Relaxed crystal structures

SiC (R3m), relaxed in r2SCANh:
{"group": "R3m", "cell": {"a": 3.072, "c": 67.87}, "sites": [["Si", "3a", 0, 0, 0], ["Si", "3a", 0, 0, 0.0741], ["Si", "3a", 0, 0, 0.1482], ["Si", "3a", 0, 0, 0.2223], ["Si", "3a", 0, 0, 0.2963], ["Si", "3a", 0, 0, 0.4445], ["Si", "3a", 0, 0, 0.5926], ["Si", "3a", 0, 0, 0.7037], ["Si", "3a", 0, 0, 0.8519], ["C", "3a", 0, 0, 0.0278], ["C", "3a", 0, 0, 0.1019], ["C", "3a", 0, 0, 0.1759], ["C", "3a", 0, 0, 0.25], ["C", "3a", 0, 0, 0.3241], ["C", "3a", 0, 0, 0.4723], ["C", "3a", 0, 0, 0.6205], ["C", "3a", 0, 0, 0.7316], ["C", "3a", 0, 0, 0.8797]]}

CdZn3Si4As8 (P-4), relaxed in r2SCANh:
{"group": "P-4", "cell": {"a": 5.679, "c": 10.91}, "sites": [["Cd", "1a", 0, 0, 0], ["Zn", "1d", 0.5, 0.5, 0.5], ["Zn", "2g", 0, 0.5, 0.2543], ["Si", "1b", 0, 0, 0.5], ["Si", "1c", 0.5, 0.5, 0], ["Si", "2g", 0, 0.5, 0.747], ["As", "4h", 0.275, 0.2601, 0.1317], ["As", "4h", 0.7668, 0.751, 0.6234]]}

AgAlSi2As4 (I-4), relaxed in r2SCANh:
{"group": "I-4", "cell": {"a": 5.685, "c": 10.963}, "sites": [["Ag", "2a", 0, 0, 0], ["Al", "2c", 0, 0.5, 0.25], ["Si", "2b", 0, 0, 0.5], ["Si", "2d", 0, 0.5, 0.75], ["As", "8g", 0.2715, 0.2554, 0.1262]]}

CdZnSi2As4 (I-4), relaxed in r2SCANh:
{"group": "I-4", "cell": {"a": 5.747, "c": 10.941}, "sites": [["Cd", "2a", 0, 0, 0], ["Zn", "2c", 0, 0.5, 0.25], ["Si", "2b", 0, 0, 0.5], ["Si", "2d", 0, 0.5, 0.75], ["As", "8g", 0.2776, 0.2605, 0.1299]]}

HgZn3Si4As8 (P-4), relaxed in r2SCANh:
{"group": "P-4", "cell": {"a": 5.675, "c": 10.924}, "sites": [["Hg", "1a", 0, 0, 0], ["Zn", "1d", 0.5, 0.5, 0.5], ["Zn", "2g", 0, 0.5, 0.255], ["Si", "1b", 0, 0, 0.5], ["Si", "1c", 0.5, 0.5, 0], ["Si", "2g", 0, 0.5, 0.7472], ["As", "4h", 0.2744, 0.261, 0.132], ["As", "4h", 0.7671, 0.7507, 0.6234]]}

HgZn5Si6As12 (I-4), relaxed in r2SCANh:
{"group": "I-4", "cell": {"a": 5.647, "c": 32.799}, "sites": [["Hg", "2a", 0, 0, 0], ["Zn", "4f", 0, 0.5, 0.0854], ["Zn", "4e", 0, 0, 0.3331], ["Zn", "2d", 0, 0.5, 0.75], ["Si", "2b", 0, 0, 0.5], ["Si", "4f", 0, 0.5, 0.9153], ["Si", "4e", 0, 0, 0.1679], ["Si", "2c", 0, 0.5, 0.25], ["As", "8g", 0.2743, 0.2613, 0.0442], ["As", "8g", 0.7517, 0.2326, 0.1262], ["As", "8g", 0.7636, 0.7489, 0.2087]]}

LiSi2As3 (Cmc21), relaxed in r2SCANh:
{"group": "Cmc2_1", "cell": {"a": 11.789, "b": 6.87, "c": 6.374}, "sites": [["Li", "4a", 0, 0.3494, 0], ["Si", "8b", 0.1654, 0.8431, 0.0029], ["As", "8b", 0.175, 0.8326, 0.3783], ["As", "4a", 0, 0.2995, 0.3874]]}

HgZn4Si5As10 (I-4), relaxed in r2SCANh:
{"group": "I-4", "cell": {"a": 12.638, "c": 10.937}, "sites": [["Hg", "2a", 0, 0, 0], ["Hg", "2d", 0, 0.5, 0.75], ["Zn", "8g", 0.3966, 0.7978, -0.0031], ["Zn", "8g", 0.1017, 0.2029, 0.2526], ["Si", "2b", 0, 0, 0.5], ["Si", "2c", 0, 0.5, 0.25], ["Si", "8g", 0.3011, 0.1, -0.0017], ["Si", "8g", 0.1991, 0.9006, 0.2521], ["As", "8g", 0.1638, 0.0512, 0.1321], ["As", "8g", 0.5556, 0.8391, 0.1158], ["As", "8g", 0.9554, 0.6468, 0.1256], ["As", "8g", 0.3565, 0.4489, 0.1263], ["As", "8g", 0.7576, 0.2447, 0.125]]}

LiGaSi2As4 (I-4), relaxed in r2SCANh:
{"group": "I-4", "cell": {"a": 5.611, "c": 10.875}, "sites": [["Li", "2a", 0, 0, 0], ["Ga", "2c", 0, 0.5, 0.25], ["Si", "2b", 0, 0, 0.5], ["Si", "2d", 0, 0.5, 0.75], ["As", "8g", 0.2636, 0.2466, 0.1219]]}

HgZn4Si5As10 (C2), relaxed in r2SCANh:
{"group": "I2", "cell": {"a": 12.642, "b": 10.935, "c": 12.642, "beta": 90.01}, "sites": [["Hg", "4c", 0.8014, 0.0004, 0.3984], ["Zn", "2a", 0, -0.0008, 0], ["Zn", "2b", 0, 0.2561, 0.5], ["Zn", "4c", 0.5977, -0.0001, 0.7999], ["Zn", "4c", 0.1997, 0.2469, 0.1022], ["Zn", "4c", 0.9026, 0.75, 0.198], ["Si", "2a", 0, 0.4999, 0], ["Si", "2b", 0, 0.7468, 0.5], ["Si", "4c", 0.1034, 0, 0.2989], ["Si", "4c", 0.7011, 0, 0.0977], ["Si", "4c", 0.9015, 0.2499, 0.1989], ["Si", "4c", 0.8002, 0.7514, 0.8987], ["As", "4c", 0.0466, 0.122, 0.1559], ["As", "4c", 0.8502, 0.1328, 0.5624], ["As", "4c", 0.6469, 0.1236, 0.9546], ["As", "4c", 0.4462, 0.124, 0.3566], ["As", "4c", 0.2503, 0.1328, 0.7643], ["As", "4c", 0.8446, 0.8743, 0.0465], ["As", "4c", 0.4419, 0.8762, 0.8461], ["As", "4c", 0.0347, 0.869, 0.6498], ["As", "4c", 0.6384, 0.8691, 0.4505], ["As", "4c", 0.2469, 0.8757, 0.247]]}

HgZn4Si5As10 (P1), relaxed in r2SCANh:
{"group": "P1", "cell": {"a": 12.642, "b": 12.641, "c": 10.474, "alpha": 52.93, "beta": 52.92, "gamma": 90.04}, "sites": [["Hg", "1a", 0.0005, 0.0021, -0.0069], ["Hg", "1a", 0.847, 0.9491, 0.508], ["Zn", "1a", 0.3961, 0.7985, 0.0053], ["Zn", "1a", 0.7977, 0.5956, 0.0068], ["Zn", "1a", 0.2067, 0.402, -0.0043], ["Zn", "1a", 0.6023, 0.2012, -0.0002], ["Zn", "1a", 0.25, 0.7496, 0.4994], ["Zn", "1a", 0.6461, 0.5452, 0.508], ["Zn", "1a", 0.052, 0.3514, 0.495], ["Zn", "1a", 0.4585, 0.154, 0.4932], ["Si", "1a", 0.3055, 0.0988, -0.0023], ["Si", "1a", 0.6981, 0.9002, 0.0037], ["Si", "1a", 0.0997, 0.6974, 0.0007], ["Si", "1a", 0.4981, 0.4969, 0.0039], ["Si", "1a", 0.9026, 0.3051, -0.0031], ["Si", "1a", 0.9506, 0.6466, 0.502], ["Si", "1a", 0.3527, 0.4527, 0.4974], ["Si", "1a", 0.7523, 0.2528, 0.4993], ["Si", "1a", 0.1541, 0.0485, 0.4989], ["Si", "1a", 0.5446, 0.8487, 0.5051], ["As", "1a", 0.0404, 0.9176, 0.2494], ["As", "1a", 0.4322, 0.7233, 0.2476], ["As", "1a", 0.829, 0.5221, 0.254], ["As", "1a", 0.2306, 0.3179, 0.254], ["As", "1a", 0.6355, 0.1239, 0.2468], ["As", "1a", 0.7025, 0.8166, 0.2694], ["As", "1a", 0.3232, 0.0284, 0.2472], ["As", "1a", 0.927, 0.2436, 0.236], ["As", "1a", 0.5186, 0.4279, 0.251], ["As", "1a", 0.1185, 0.6265, 0.2499], ["As", "1a", 0.1875, 0.9696, 0.7335], ["As", "1a", 0.9716, 0.5709, 0.7501], ["As", "1a", 0.7739, 0.17, 0.7501], ["As", "1a", 0.5567, 0.7593, 0.7659], ["As", "1a", 0.3708, 0.3649, 0.7537], ["As", "1a", 0.0832, 0.2969, 0.7351], ["As", "1a", 0.2758, 0.6784, 0.7515], ["As", "1a", 0.483, 0.0817, 0.7464], ["As", "1a", 0.6783, 0.4812, 0.7508], ["As", "1a", 0.8789, 0.8744, 0.7693]]}
